Relaxed point defects in LiGaSe2 (I-42d)

Each is one defect in a periodic cell, named by the atoms that it adds and removes. Nearby atoms may have rearranged, and its site needn't be the most stable one. Unless it was free, the lattice is the bulk crystal's, which may come from another functional.

One Se vacancy (Ga12Li12Se23, charge -2), relaxed in r2SCAN:
47
Lattice="-8.8055 2.9352 -5.4191 -2.9352 8.8055 5.4191 2.9352 8.8055 -5.4191" pbc="T T T"
Li -5.802 8.854 -8.173
Ga -3.423 12.01 -8.231
Se -7.385 7.409 -6.939
Se -7.223 13.037 -6.803
Se -4.391 10.223 -6.604
Li -8.735 14.649 -5.477
Ga -5.849 11.592 -5.369
Li -8.467 3.216 -5.28
Ga -6.462 5.572 -5.338
Li -2.985 8.628 -5.291
Se 1.433 7.422 -4.165
Se -4.708 7.178 -4.093
Se -1.311 10.253 -4.069
Se -4.518 13.168 -4.059
Se -7.197 16.111 -4.093
Se -7.281 10.246 -3.979
Li -8.532 5.675 -2.826
Li -3.03 5.87 -2.73
Ga -5.849 8.716 -2.727
Ga 0.059 8.798 -2.733
Li -2.923 11.714 -2.729
Li -8.79 11.802 -2.672
Ga -5.902 14.614 -2.679
Se -4.38 4.242 -1.362
Se -1.462 7.465 -1.389
Se -4.419 10.143 -1.361
Se -1.433 13.334 -1.38
Se -4.373 16.048 -1.41
Se -1.36 1.635 -1.332
Se -7.311 7.38 -1.329
Se -10.224 10.177 -1.294
Se -7.403 13.374 -1.325
Li -6.009 11.708 -0.06
Ga -2.911 2.978 -0.015
Li -5.783 5.801 0.013
Li -0.007 5.871 -0.023
Ga -2.905 8.839 -0.012
Ga -2.907 14.722 -0.044
Ga -8.717 8.795 0.05
Se -4.339 13.249 1.232
Se -1.575 10.33 1.336
Se -1.488 4.355 1.429
Se -4.224 7.347 1.371
Se -7.546 10.334 1.41
Ga -2.849 5.89 2.733
Li -5.859 8.914 2.692
Ga -2.951 11.89 2.659

One Se vacancy (Ga12Li12Se23, charge -1, atomic moments summing to 0.7 μB), relaxed in r2SCAN:
47
Lattice="-8.8055 2.9352 -5.4191 -2.9352 8.8055 5.4191 2.9352 8.8055 -5.4191" pbc="T T T"
Li -5.816 11.718 -10.765
Li -5.855 8.764 -8.042
Se -4.4 10.434 -6.823
Se -7.29 13.112 -6.83
Se -7.329 7.186 -6.727
Li -8.78 8.798 -5.463
Li -2.995 8.795 -5.475
Ga -5.851 11.701 -5.446
Li -8.782 14.665 -5.435
Ga -5.817 17.586 -5.386
Ga -6.11 5.537 -5.139
Se -4.563 7.292 -4.103
Se -7.222 10.267 -4.065
Se -1.358 10.269 -4.107
Se -4.52 13.208 -4.082
Se -7.213 16.116 -4.057
Se 1.362 7.315 -4.042
Ga -6.089 3.243 -2.995
Li -8.766 5.894 -2.774
Li -2.94 5.913 -2.731
Ga -5.825 8.776 -2.747
Ga 0.002 8.828 -2.731
Li -8.762 11.746 -2.698
Li -2.936 11.742 -2.747
Ga -5.903 14.615 -2.668
Se -4.381 4.307 -1.419
Se -7.312 7.422 -1.378
Se -1.451 7.474 -1.357
Se -4.388 10.161 -1.369
Se -1.46 13.321 -1.362
Se -4.395 16.014 -1.362
Se -1.41 1.582 -1.292
Se -10.237 10.159 -1.323
Se -7.348 13.285 -1.301
Ga -2.958 2.974 -0.043
Li -5.82 5.844 -0.017
Ga -2.918 8.83 0.001
Li -5.894 11.688 -0.016
Ga -2.942 14.666 0.002
Se -4.298 13.187 1.341
Se -1.575 4.421 1.352
Se -4.276 7.362 1.369
Se -7.484 10.288 1.374
Se -1.566 10.283 1.368
Ga -2.92 5.894 2.726
Li -5.874 8.85 2.738
Ga -2.91 11.785 2.74

One Li vacancy (Ga12Li11Se24, charge -1), relaxed in r2SCAN:
47
Lattice="-8.8055 2.9352 -5.4191 -2.9352 8.8055 5.4191 2.9352 8.8055 -5.4191" pbc="T T T"
Li -5.897 8.855 -8.195
Se -7.317 7.242 -6.796
Se -4.413 10.397 -6.787
Se -7.344 13.096 -6.783
Ga -5.898 5.851 -5.407
Li -2.939 8.816 -5.436
Ga -5.881 11.744 -5.428
Se -7.249 4.322 -4.169
Se 1.38 7.41 -4.155
Se -4.522 7.34 -4.074
Se -7.236 10.278 -4.052
Se -1.363 10.28 -4.072
Se -4.517 13.208 -4.069
Se -7.222 16.129 -4.07
Ga -5.888 2.958 -2.759
Li -8.777 5.813 -2.784
Ga 0.019 8.781 -2.755
Li -2.941 5.867 -2.718
Ga -5.873 8.799 -2.711
Li -8.865 11.71 -2.656
Li -2.936 11.737 -2.717
Ga -5.872 14.676 -2.703
Se -4.412 4.291 -1.369
Se -7.352 7.441 -1.377
Se -1.466 7.45 -1.369
Se -4.406 10.157 -1.351
Se -7.339 13.32 -1.356
Se -1.484 13.318 -1.363
Se -1.4 1.563 -1.263
Se -10.342 10.184 -1.258
Se -4.402 16.024 -1.348
Ga -2.922 2.926 -0.03
Li -5.867 5.876 -0.006
Li 0.001 5.859 -0.01
Ga -8.824 8.819 -0.024
Ga -2.927 8.801 0.005
Li -5.883 11.736 0.011
Li -0.015 11.74 -0.009
Ga -2.914 14.687 0.033
Se -1.583 4.41 1.359
Se -4.28 7.332 1.357
Se -7.435 10.242 1.373
Se -1.585 10.276 1.362
Se -4.289 13.2 1.364
Ga -2.902 5.886 2.748
Li -5.822 8.822 2.769
Ga -2.963 11.722 2.752

One Ga vacancy (Ga11Li12Se24, charge -3), loosely relaxed in r2SCAN:
47
Lattice="-8.8055 2.9352 -5.4191 -2.9352 8.8055 5.4191 2.9352 8.8055 -5.4191" pbc="T T T"
Li -5.864 11.724 -10.795
Ga -2.943 11.614 -8.101
Li -5.779 8.932 -8.022
Li -5.955 14.539 -8.034
Se -7.346 7.231 -6.772
Se -4.4 10.513 -6.733
Se -7.384 13.051 -6.685
Li -3.07 8.875 -5.496
Li -8.743 14.662 -5.451
Ga -5.861 5.843 -5.427
Li -8.782 8.878 -5.357
Ga -0.04 11.758 -5.42
Ga -5.85 17.56 -5.408
Li -2.967 14.562 -5.338
Se -7.195 4.378 -4.069
Se -4.534 7.307 -4.056
Se -7.155 10.23 -4.127
Se -1.419 10.291 -4.117
Se -4.591 13.214 -4.097
Se 1.331 7.375 -4.008
Se -7.223 16.188 -4.006
Li -2.923 5.878 -2.752
Ga -6.022 8.785 -2.766
Li -8.683 11.639 -2.809
Li -3.043 11.822 -2.791
Ga -5.739 14.665 -2.761
Ga 0.015 14.664 -2.691
Li -2.952 17.605 -2.71
Ga -0.003 8.974 -2.64
Se -4.356 4.296 -1.415
Se -1.498 7.457 -1.384
Se -4.421 10.106 -1.388
Se -7.338 13.353 -1.402
Se -1.467 1.582 -1.345
Se -7.345 7.359 -1.309
Se -10.25 10.152 -1.348
Se -1.476 13.335 -1.335
Se -4.411 16.093 -1.28
Li -5.856 11.755 -0.111
Ga -2.957 8.796 -0.026
Ga -2.909 14.743 0.019
Se -7.382 10.273 1.275
Se -4.271 13.194 1.323
Se -1.576 4.39 1.362
Se -4.288 7.317 1.37
Se -1.59 10.254 1.359
Ga -2.92 11.737 2.711

One Ga vacancy (Ga11Li12Se24, charge -2, atomic moments summing to 0.6 μB), relaxed in r2SCAN:
47
Lattice="-8.8055 2.9352 -5.4191 -2.9352 8.8055 5.4191 2.9352 8.8055 -5.4191" pbc="T T T"
Li -5.856 11.733 -10.814
Ga -2.934 11.657 -8.12
Li -5.812 8.919 -8.047
Li -5.879 14.539 -8.044
Se -7.349 7.238 -6.778
Se -4.491 10.611 -6.755
Se -7.324 12.956 -6.725
Li -3.078 8.918 -5.494
Ga -5.858 5.873 -5.43
Li -8.793 8.839 -5.366
Li -8.734 14.625 -5.401
Ga -5.85 17.574 -5.417
Li -2.967 14.565 -5.34
Se -7.186 4.394 -4.084
Se -4.534 7.353 -4.068
Se -7.217 10.259 -4.094
Se -1.394 10.297 -4.084
Se -4.621 13.2 -4.107
Se 1.342 7.347 -4.05
Se -7.214 16.185 -4.014
Li -2.939 5.878 -2.76
Ga -5.974 8.831 -2.757
Li -8.723 11.683 -2.758
Li -3.03 11.829 -2.782
Ga -0.008 8.864 -2.687
Ga -5.761 14.659 -2.744
Ga 0.018 14.658 -2.688
Li -2.935 17.595 -2.711
Se -4.359 4.295 -1.393
Se -1.498 7.433 -1.374
Se -4.403 10.132 -1.379
Se -7.341 13.357 -1.381
Se -1.461 1.581 -1.35
Se -7.327 7.396 -1.327
Se -10.257 10.153 -1.345
Se -1.464 13.313 -1.336
Se -4.416 16.092 -1.291
Li -5.869 11.752 -0.086
Ga -2.949 2.948 0.001
Ga -2.954 8.789 -0.02
Ga -2.929 14.71 -0.001
Se -7.396 10.266 1.304
Se -4.286 13.193 1.327
Se -1.562 4.362 1.396
Se -4.282 7.303 1.362
Se -1.59 10.246 1.363
Ga -2.926 11.742 2.705

One interstitial Se atom (Ga12Li12Se25, charge -2), loosely relaxed in r2SCAN:
49
Lattice="-8.8055 2.9352 -5.4191 -2.9352 8.8055 5.4191 2.9352 8.8055 -5.4191" pbc="T T T"
Ga -2.861 11.533 -8.209
Li -6.653 9.023 -7.242
Se -4.403 10.322 -6.787
Se -7.285 13.293 -6.842
Se -7.819 6.986 -5.737
Ga -5.787 11.897 -5.554
Li -2.825 8.736 -5.545
Ga -0.047 11.705 -5.47
Ga -5.793 5.85 -5.387
Li -8.851 14.712 -5.261
Se -7.133 10.404 -4.183
Se -6.881 16.23 -4.169
Se -7.062 4.198 -4.106
Se -4.371 7.336 -4.121
Se -1.454 10.316 -4.094
Se -4.408 13.232 -4.123
Se 1.371 7.566 -3.963
Se -9.853 16.06 -3.436
Li -8.667 5.997 -3.267
Ga -5.794 8.833 -2.899
Li -8.846 11.764 -2.805
Li -2.938 5.842 -2.697
Ga -0.025 8.983 -2.705
Li -2.992 11.733 -2.745
Ga -0.181 14.681 -2.717
Ga -5.645 14.813 -2.727
Li -2.973 17.546 -2.686
Se -7.286 7.443 -1.651
Se -7.373 13.463 -1.566
Se -10.275 10.123 -1.459
Se -1.506 1.544 -1.373
Se -4.434 4.2 -1.442
Se -1.46 7.465 -1.433
Se -4.421 10.137 -1.433
Se -1.538 13.243 -1.443
Se -4.202 15.924 -1.21
Li -5.925 5.827 -0.216
Ga -8.624 8.809 -0.189
Li -5.924 11.845 -0.228
Ga -3.044 8.676 -0.053
Li -0.216 6.134 0.277
Ga -2.62 14.379 0.435
Se -7.267 10.257 1.204
Se -1.795 4.478 1.318
Se -4.478 7.255 1.261
Se -1.763 10.058 1.306
Se -4.49 13.138 1.365
Ga -2.904 11.845 2.754
Li -2.904 8.8 5.357

One interstitial Se atom (Ga12Li12Se25, charge -1, atomic moments summing to 0.6 μB), relaxed in r2SCAN:
49
Lattice="-8.8055 2.9352 -5.4191 -2.9352 8.8055 5.4191 2.9352 8.8055 -5.4191" pbc="T T T"
Ga -2.902 11.631 -8.176
Li -6.35 9.054 -7.652
Se -7.325 13.164 -6.778
Se -4.396 10.366 -6.742
Se -7.416 7.449 -5.824
Li -2.883 8.803 -5.427
Ga -5.813 11.834 -5.431
Ga -5.723 5.947 -5.271
Li -8.842 14.655 -5.24
Li -8.964 9.169 -5.012
Se -7.118 4.326 -4.076
Se 1.34 7.435 -4.115
Se -1.358 10.309 -4.064
Se -4.44 13.264 -4.064
Se -7.068 16.269 -4.149
Se -4.288 7.33 -3.947
Se -7.156 10.511 -3.937
Se -9.9 15.677 -3.046
Li -8.787 5.846 -2.883
Ga -5.844 8.794 -2.85
Ga -5.814 14.788 -2.768
Li -2.863 5.707 -2.706
Ga 0.008 8.852 -2.722
Li -2.928 11.746 -2.674
Li -8.932 11.923 -2.717
Ga -0.096 14.642 -2.711
Se -1.382 7.295 -1.481
Se -7.335 7.439 -1.539
Se -10.272 10.162 -1.461
Se -7.386 13.476 -1.455
Se -1.42 1.615 -1.427
Se -4.409 4.224 -1.397
Se -4.391 10.062 -1.44
Se -4.329 16.105 -1.386
Se -1.475 13.299 -1.299
Li -5.981 11.716 -0.346
Li -5.937 5.823 -0.17
Ga -3.033 8.509 -0.211
Ga -8.706 8.836 -0.138
Li -11.681 11.767 -0.077
Ga -2.919 2.926 -0.044
Ga -2.955 14.672 0.02
Se -1.775 9.963 1.088
Se -4.521 13.16 1.082
Se -7.35 10.297 1.237
Se -4.413 7.189 1.26
Se -1.658 4.414 1.362
Ga -3.111 11.626 2.287
Li -5.805 8.823 2.625

One interstitial Ga atom (Ga13Li12Se24, charge +3), loosely relaxed in r2SCAN:
49
Lattice="-8.8055 2.9352 -5.4191 -2.9352 8.8055 5.4191 2.9352 8.8055 -5.4191" pbc="T T T"
Li -5.84 11.772 -10.733
Li -5.828 8.829 -8.095
Ga -2.915 11.757 -8.089
Li -5.772 14.649 -8.022
Se -4.421 10.431 -6.766
Se -7.361 13.136 -6.766
Se -7.276 7.272 -6.713
Li -2.968 8.887 -5.454
Ga -5.87 11.798 -5.454
Li -8.643 14.799 -5.462
Ga -5.837 5.868 -5.367
Li -8.782 8.789 -5.372
Ga 0.001 11.72 -5.393
Se -4.498 7.422 -4.077
Se -1.339 10.229 -4.08
Se -7.27 10.361 -4.077
Se -4.552 13.277 -4.099
Se -7.182 4.429 -4.02
Se 1.402 7.36 -3.993
Se -7.214 16.208 -4.037
Li -2.984 11.722 -3.05
Ga -6.06 8.745 -2.889
Li -3.061 5.942 -2.671
Ga 0.018 8.835 -2.689
Ga -5.879 14.715 -2.716
Li -8.724 11.708 -2.576
Se -1.405 7.365 -1.376
Se -1.612 13.355 -1.363
Se -4.45 16.12 -1.352
Se -1.466 1.518 -1.292
Se -4.343 4.287 -1.335
Se -7.266 7.506 -1.285
Se -4.296 10.136 -1.293
Se -10.304 10.172 -1.297
Se -7.33 13.368 -1.349
Ga -2.922 11.74 -0.159
Li -5.831 5.824 -0.026
Ga -2.911 8.565 -0.008
Ga -8.777 8.845 0.048
Li -6.032 11.73 0.006
Ga -2.938 14.93 0.002
Se -1.639 10.325 1.32
Se -4.186 13.15 1.332
Se -1.482 4.304 1.386
Se -4.279 7.248 1.413
Se -7.437 10.281 1.409
Ga -2.702 5.894 2.59
Li -5.863 8.809 2.704
Ga -2.911 11.739 3.004

Se in place of one Li atom (Ga12Li11Se25, charge +1), loosely relaxed in r2SCAN:
48
Lattice="-8.8055 2.9352 -5.4191 -2.9352 8.8055 5.4191 2.9352 8.8055 -5.4191" pbc="T T T"
Li -5.774 8.77 -8.105
Se -7.314 7.247 -6.772
Se -4.413 10.416 -6.796
Se -7.302 13.135 -6.799
Li -2.949 8.828 -5.488
Ga -5.814 5.907 -5.383
Li -8.787 8.818 -5.426
Ga -5.882 11.733 -5.419
Li -2.989 14.693 -5.442
Ga -5.81 17.54 -5.324
Se -7.161 4.413 -4.139
Se -4.477 7.413 -4.07
Se -1.373 10.278 -4.12
Se -4.516 13.203 -4.084
Se -7.242 16.089 -4.073
Se 1.211 7.196 -4.038
Se -7.244 10.292 -4.044
Li -8.726 5.819 -2.774
Li -2.969 11.714 -2.75
Ga -0.029 14.597 -2.779
Li -2.906 17.472 -2.754
Ga -5.885 2.983 -2.733
Li -2.937 5.907 -2.74
Ga -5.857 8.834 -2.708
Ga -0.037 8.933 -2.667
Ga -5.885 14.627 -2.719
Li -8.781 11.779 -2.645
Se -1.69 1.731 -1.54
Se -4.436 4.369 -1.378
Se -7.357 7.462 -1.394
Se -1.428 7.463 -1.387
Se -10.254 10.039 -1.372
Se -1.479 13.267 -1.387
Se -4.425 16.015 -1.388
Se -4.393 10.173 -1.336
Se -7.311 13.32 -1.315
Se -0.614 17.146 -0.465
Ga -3.06 14.544 -0.112
Ga -3.017 3.045 0.018
Ga -2.916 8.804 -0.024
Li -5.904 11.68 0.019
Li -0.012 11.709 -0.014
Se -1.539 4.368 1.34
Se -4.255 7.291 1.286
Se -7.451 10.237 1.407
Se -1.555 10.237 1.376
Se -4.322 13.156 1.362
Ga -2.854 11.769 2.684

Se in place of one Li atom (Ga12Li11Se25, charge -1), loosely relaxed in r2SCAN:
48
Lattice="-8.8055 2.9352 -5.4191 -2.9352 8.8055 5.4191 2.9352 8.8055 -5.4191" pbc="T T T"
Li -5.921 8.858 -8.205
Se -7.359 7.268 -6.784
Se -4.434 10.418 -6.849
Se -7.382 13.147 -6.807
Li -2.96 8.864 -5.506
Ga -5.889 11.771 -5.5
Ga -5.916 5.882 -5.418
Ga -0.086 11.812 -5.399
Li -2.919 14.528 -5.424
Ga -5.474 17.386 -5.166
Se -7.261 4.36 -4.17
Se -4.503 7.384 -4.15
Se -7.219 10.308 -4.151
Se -1.447 10.3 -4.066
Se -4.55 13.201 -4.073
Se 1.247 7.393 -4.046
Se -7.16 16.125 -4.013
Ga -5.913 2.977 -2.777
Li -8.901 5.926 -2.846
Ga -5.869 8.812 -2.776
Li -2.998 5.941 -2.704
Ga -0.091 8.826 -2.696
Li -8.934 11.779 -2.707
Li -2.98 11.76 -2.712
Ga -0.39 14.908 -2.69
Ga -5.897 14.609 -2.643
Li -2.87 17.649 -2.436
Se -9.316 9.493 -1.674
Se -4.438 4.31 -1.419
Se -7.154 7.257 -1.426
Se -4.48 10.228 -1.407
Se -1.569 7.504 -1.309
Se -7.398 13.278 -1.336
Se -1.6 13.338 -1.305
Se -4.45 15.981 -1.299
Se -1.424 1.637 -1.123
Li -0.098 5.878 0.019
Ga -3.066 8.872 -0.004
Li -5.932 11.719 0.031
Li -0.013 11.806 -0.029
Ga -3.024 14.655 0.133
Se -4.606 7.459 1.209
Se -1.676 10.351 1.308
Se -1.84 4.579 1.411
Se -4.401 13.184 1.448
Se -7.301 10.244 1.559
Ga -3.012 11.73 2.793
Se -2.437 7.833 4.143

Se in place of one Li atom (Ga12Li11Se25, charge -3), loosely relaxed in r2SCAN:
48
Lattice="-8.8055 2.9352 -5.4191 -2.9352 8.8055 5.4191 2.9352 8.8055 -5.4191" pbc="T T T"
Li -5.876 9.305 -8.819
Se -4.382 10.412 -6.955
Se -7.111 7.244 -6.792
Se -7.351 13.213 -6.822
Li -2.962 8.797 -5.577
Ga -5.849 11.757 -5.602
Ga -5.802 5.782 -5.466
Se -7.152 10.235 -4.273
Se -7.137 4.284 -4.187
Se -1.332 10.243 -4.231
Se -4.511 13.214 -4.206
Se -7.167 16.187 -4.185
Se -4.412 7.312 -4.123
Li -8.829 5.902 -2.99
Li -8.67 11.803 -3.018
Se 0.523 6.771 -2.894
Li -3.031 11.58 -2.918
Ga -5.74 2.955 -2.795
Li -2.623 5.99 -2.761
Ga -5.85 8.757 -2.824
Ga -5.869 14.676 -2.802
Ga -0.219 8.928 -2.524
Ga -0.133 14.922 -2.305
Li -2.649 17.488 -2.074
Se -9.72 10.18 -1.559
Se -1.574 13.001 -1.557
Se -7.226 7.322 -1.47
Se -7.303 13.254 -1.486
Se -4.314 4.373 -1.44
Se -4.586 10.254 -1.415
Se -4.474 15.888 -1.316
Se -1.296 1.792 -1.1
Se -1.811 7.764 -1.077
Li -0.041 6.004 -0.337
Se -0.965 16.073 -0.282
Ga -8.581 8.79 -0.072
Li -5.764 5.865 -0.039
Li -6.013 11.687 0.006
Li -0.082 11.763 0.001
Ga -2.796 14.556 -0.046
Ga -2.866 3.133 0.057
Ga -3.283 9.002 0.216
Se -4.314 13.047 1.249
Se -1.66 4.678 1.4
Se -1.689 10.336 1.438
Se -4.513 7.405 1.486
Se -7.266 10.126 1.513
Ga -2.915 11.867 2.819

Se in place of one Li atom (Ga12Li11Se25, charge -2, atomic moments summing to 0.6 μB), loosely relaxed in r2SCAN:
48
Lattice="-8.8055 2.9352 -5.4191 -2.9352 8.8055 5.4191 2.9352 8.8055 -5.4191" pbc="T T T"
Li -5.837 9.025 -8.422
Se -4.36 10.45 -6.886
Se -7.191 7.276 -6.802
Se -7.333 13.323 -6.749
Li -2.929 8.75 -5.59
Ga -5.88 11.782 -5.574
Ga -5.837 5.833 -5.457
Se -1.337 10.253 -4.28
Se -7.182 4.321 -4.195
Se -7.179 10.276 -4.21
Se -4.511 13.218 -4.204
Se -4.454 7.354 -4.128
Se -7.162 16.186 -4.128
Se 0.656 7.045 -3.046
Li -3.099 11.513 -3.025
Li -8.792 5.916 -2.938
Li -8.71 11.809 -2.922
Ga -5.781 3.006 -2.791
Li -2.69 6.028 -2.801
Ga -5.859 8.796 -2.789
Ga -5.86 14.656 -2.807
Ga -0.18 9.115 -2.509
Ga -0.069 14.777 -2.443
Li -2.854 17.639 -2.33
Se -1.552 12.899 -1.738
Se -4.297 4.395 -1.463
Se -9.903 10.198 -1.501
Se -7.256 7.38 -1.435
Se -4.519 10.222 -1.38
Se -7.317 13.293 -1.447
Se -4.404 15.86 -1.362
Se -1.324 1.694 -1.16
Se -1.695 7.722 -1.147
Ga -2.818 14.339 -0.275
Li -0.018 5.996 -0.221
Ga -8.656 8.812 -0.055
Ga -2.864 3.094 -0.008
Li -5.757 5.887 -0.027
Li -5.95 11.735 0.007
Li -0.093 11.857 0.025
Se -0.948 15.758 0.047
Ga -3.183 8.934 0.204
Se -1.606 4.62 1.342
Se -4.265 13.117 1.281
Se -1.641 10.344 1.4
Se -4.45 7.404 1.528
Se -7.323 10.201 1.457
Ga -2.918 11.809 2.801

Se in place of one Ga atom (Ga11Li12Se25, charge +1), relaxed in r2SCAN:
48
Lattice="-8.8055 2.9352 -5.4191 -2.9352 8.8055 5.4191 2.9352 8.8055 -5.4191" pbc="T T T"
Li -5.942 8.749 -8.185
Se -4.333 10.296 -6.9
Se -7.422 13.172 -6.876
Se -7.344 7.224 -6.767
Ga -5.876 5.876 -5.42
Li -2.919 8.778 -5.391
Se -5.876 11.734 -5.429
Se -7.219 4.38 -4.09
Se -4.505 7.328 -4.061
Se 1.349 7.348 -4.076
Se -1.388 10.289 -4.079
Se -7.216 16.146 -4.071
Se -7.3 10.178 -3.961
Se -4.435 13.292 -3.957
Ga -5.802 2.962 -2.775
Li -8.762 5.884 -2.776
Ga -0.075 8.765 -2.771
Li -2.934 5.858 -2.708
Li -2.901 11.698 -2.654
Li -8.85 11.787 -2.664
Ga -0.003 14.672 -2.704
Ga -5.826 8.739 -2.645
Ga -5.899 14.734 -2.647
Se -1.473 1.576 -1.355
Se -7.364 7.426 -1.35
Se -10.276 10.16 -1.352
Se -1.48 13.326 -1.352
Se -4.408 4.293 -1.35
Se -1.479 7.446 -1.348
Se -4.404 10.154 -1.335
Se -7.336 13.326 -1.345
Se -4.38 16.05 -1.341
Ga -2.934 2.93 -0.011
Li -0.052 5.826 -0.032
Li -5.838 5.903 -0.028
Ga -8.805 8.819 -0.004
Ga -2.933 8.804 0.019
Li -5.861 11.75 -0.004
Li -0.043 11.78 0.04
Ga -2.944 14.664 0.012
Se -7.412 10.255 1.34
Se -1.593 4.385 1.367
Se -4.286 7.331 1.359
Se -1.579 10.277 1.362
Se -4.297 13.203 1.362
Li -5.848 8.798 2.707
Ga -2.943 11.738 2.715
Li -2.945 8.802 5.4

Li in place of one Se atom (Ga12Li13Se23, charge +1), loosely relaxed in r2SCAN:
48
Lattice="-8.8055 2.9352 -5.4191 -2.9352 8.8055 5.4191 2.9352 8.8055 -5.4191" pbc="T T T"
Li -6.272 13.605 -9.401
Li -5.772 8.716 -8.003
Se -4.294 10.714 -7.167
Li -6.758 15.603 -7.071
Se -7.287 13.131 -6.943
Se -7.161 6.928 -6.502
Li -3.001 8.885 -5.699
Ga -5.722 11.792 -5.582
Ga -0.135 11.767 -5.473
Li -8.642 8.714 -5.429
Li -8.82 14.559 -5.329
Ga -5.709 5.437 -5.063
Se -7.028 10.264 -4.222
Se -4.382 7.296 -4.132
Se -1.429 10.232 -4.142
Se -4.427 13.218 -4.128
Se -7.1 16.116 -4.133
Se 1.361 7.255 -3.978
Ga -5.791 3.44 -3.175
Ga -5.722 8.788 -2.806
Li -8.617 11.638 -2.771
Li -2.775 5.928 -2.721
Ga -0.068 8.79 -2.748
Li -2.895 11.754 -2.725
Ga -5.801 14.609 -2.712
Li -2.977 17.706 -2.636
Se -4.334 4.433 -1.434
Se -7.256 7.482 -1.432
Se -10.152 10.109 -1.4
Se -4.283 10.115 -1.386
Se -1.369 7.427 -1.274
Se -7.202 13.194 -1.345
Se -1.378 13.28 -1.323
Se -4.329 15.958 -1.334
Se -1.39 1.583 -1.157
Li -0.641 16.862 -0.719
Li -5.82 5.939 -0.015
Ga -2.878 8.786 0.031
Ga -8.614 8.875 0.038
Li -5.679 11.685 -0.043
Ga -2.915 14.577 0.068
Se -1.591 4.37 1.306
Se -7.346 10.394 1.341
Se -4.27 7.384 1.449
Se -1.511 10.176 1.446
Se -4.179 13.094 1.467
Ga -2.907 5.852 2.681
Ga -2.779 11.67 2.845

Li in place of one Se atom (Ga12Li13Se23, charge +3), relaxed in r2SCAN:
48
Lattice="-8.8055 2.9352 -5.4191 -2.9352 8.8055 5.4191 2.9352 8.8055 -5.4191" pbc="T T T"
Li -6.358 13.699 -9.375
Li -5.82 8.727 -8.429
Ga -2.558 11.276 -7.726
Li -6.711 15.5 -7.001
Se -7.199 13.027 -6.947
Se -7.318 7.339 -6.846
Se -4.417 10.232 -6.848
Ga -5.48 6.323 -5.871
Ga -5.772 11.725 -5.455
Li -2.87 8.707 -5.385
Li -8.776 8.864 -5.41
Ga -0.013 11.786 -5.327
Se -7.085 16.046 -4.243
Se 1.321 7.317 -4.083
Se -7.165 10.299 -4.132
Se -1.363 10.269 -4.062
Se -4.376 13.139 -4.129
Se -4.47 7.274 -4.01
Ga -5.836 8.867 -2.75
Li -8.76 11.711 -2.784
Ga -5.719 14.628 -2.833
Li -2.83 5.794 -2.739
Ga -0.057 8.748 -2.721
Li -2.872 11.732 -2.647
Se -7.306 13.349 -1.481
Se -7.239 7.44 -1.413
Se -10.097 10.141 -1.353
Se -4.381 10.165 -1.358
Se -4.352 15.985 -1.392
Se -4.374 4.285 -1.333
Se -1.486 7.429 -1.342
Se -1.353 13.302 -1.33
Se -1.314 1.67 -1.164
Li -0.415 17.061 -0.572
Li -5.802 11.826 -0.09
Li -5.829 5.918 0.029
Ga -8.605 8.813 0.02
Ga -2.951 8.796 0.003
Li -0.03 11.549 -0.019
Ga -2.914 14.609 -0.02
Se -4.254 13.148 1.342
Se -1.493 4.399 1.391
Se -4.246 7.333 1.423
Se -1.562 10.205 1.379
Se -7.261 10.302 1.351
Ga -2.864 5.892 2.736
Ga -2.861 11.726 2.669
Li -5.751 8.818 2.818

Li in place of one Se atom (Ga12Li13Se23, charge -1), relaxed in r2SCAN:
48
Lattice="-8.8055 2.9352 -5.4191 -2.9352 8.8055 5.4191 2.9352 8.8055 -5.4191" pbc="T T T"
Li -5.766 8.862 -8.151
Ga -3.437 12.019 -8.029
Se -7.413 7.452 -6.943
Se -7.206 13.038 -6.79
Se -4.378 10.217 -6.545
Li -8.725 14.655 -5.488
Li -2.859 14.642 -5.362
Ga -5.771 17.545 -5.371
Ga -6.479 5.747 -5.347
Ga -5.861 11.599 -5.34
Li -2.941 8.642 -5.243
Se -4.706 7.209 -4.101
Se 1.387 7.371 -4.099
Se -7.197 16.103 -4.075
Se -7.292 10.239 -3.98
Se -1.3 10.265 -4.043
Se -4.503 13.159 -4.042
Li -8.523 5.646 -2.846
Li -8.795 11.844 -2.797
Li -3.052 5.879 -2.721
Ga -5.856 8.731 -2.719
Ga 0.048 8.81 -2.691
Li -2.901 11.721 -2.704
Ga -5.862 14.619 -2.694
Se -1.429 1.687 -1.366
Se -1.484 7.47 -1.378
Se -4.419 10.151 -1.374
Se -1.423 13.356 -1.358
Se -4.385 16.061 -1.396
Se -4.394 4.275 -1.312
Se -7.306 7.362 -1.342
Se -10.188 10.198 -1.286
Se -7.432 13.406 -1.348
Li -5.932 11.727 -0.086
Li -0.064 0.077 -0.046
Ga -2.924 3.008 0.03
Li -0.043 5.894 -0.011
Ga -2.92 8.851 -0.015
Ga -2.931 14.718 -0.036
Li -8.859 11.982 0.182
Se -4.364 13.264 1.241
Se -1.602 10.366 1.317
Se -4.23 7.377 1.396
Se -7.524 10.314 1.395
Se -1.49 4.376 1.456
Ga -2.872 5.902 2.728
Li -5.859 8.909 2.704
Ga -2.966 11.906 2.651
